Relaxed crystal structures

InSbSe3 (Cmc21), relaxed in rev-vdW-DF2:
{"group": "Cmc2_1", "cell": {"a": 3.994, "b": 19.679, "c": 6.856}, "sites": [["In", "4a", 0, 0.1565, 0], ["Sb", "4a", 0, 0.3516, -0.0035], ["Se", "4a", 0, 0.0726, 0.3302], ["Se", "4a", 0, 0.2536, 0.6523], ["Se", "4a", 0, 0.42, 0.3403]]}

SbAsTe3 (Cmc21), relaxed in rev-vdW-DF2:
{"group": "Cmc2_1", "cell": {"a": 4.195, "b": 20.708, "c": 7.203}, "sites": [["Sb", "4a", 0, 0.1539, 0], ["As", "4a", 0, 0.3457, 0.002], ["Te", "4a", 0, 0.0761, 0.3563], ["Te", "4a", 0, 0.2482, 0.6656], ["Te", "4a", 0, 0.4279, 0.3139]]}

GaAsSe3 (Cmc21), relaxed in rev-vdW-DF2:
{"group": "Cmc2_1", "cell": {"a": 3.872, "b": 20.206, "c": 6.338}, "sites": [["Ga", "4a", 0, 0.1215, 0], ["As", "4a", 0, 0.3384, 0.0639], ["Se", "4a", 0, 0.0927, 0.3679], ["Se", "4a", 0, 0.2248, 0.8031], ["Se", "4a", 0, 0.4365, 0.3338]]}
